Relaxed crystal structures

Bi2Ti4O11 (C2/m), relaxed in r2SCAN+rVV10:
{"group": "C2/m", "cell": {"a": 14.65, "b": 3.775, "c": 10.111, "beta": 132.79}, "sites": [["Bi", "4i", 0.3907, 0, 0.1392], ["Ti", "4i", 0.1188, 0, 0.533], ["Ti", "4i", 0.1628, 0, 0.2183], ["O", "2a", 0, 0, 0], ["O", "4i", 0.0636, 0, 0.6697], ["O", "4i", 0.1267, 0, 0.3563], ["O", "4i", 0.2099, 0, 0.0505], ["O", "4i", 0.2997, 0, 0.762], ["O", "4i", 0.3557, 0, 0.4298]]}

BiSbO4 (Pnna), relaxed in r2SCAN+rVV10:
{"group": "Pnna", "cell": {"a": 5.58, "b": 11.747, "c": 4.869}, "sites": [["Bi", "4c", 0.25, 0, 0.2378], ["Sb", "4d", 0.6239, 0.25, 0.25], ["O", "8e", 0.0884, 0.097, 0.9121], ["O", "8e", 0.1305, 0.6882, 0.0006]]}
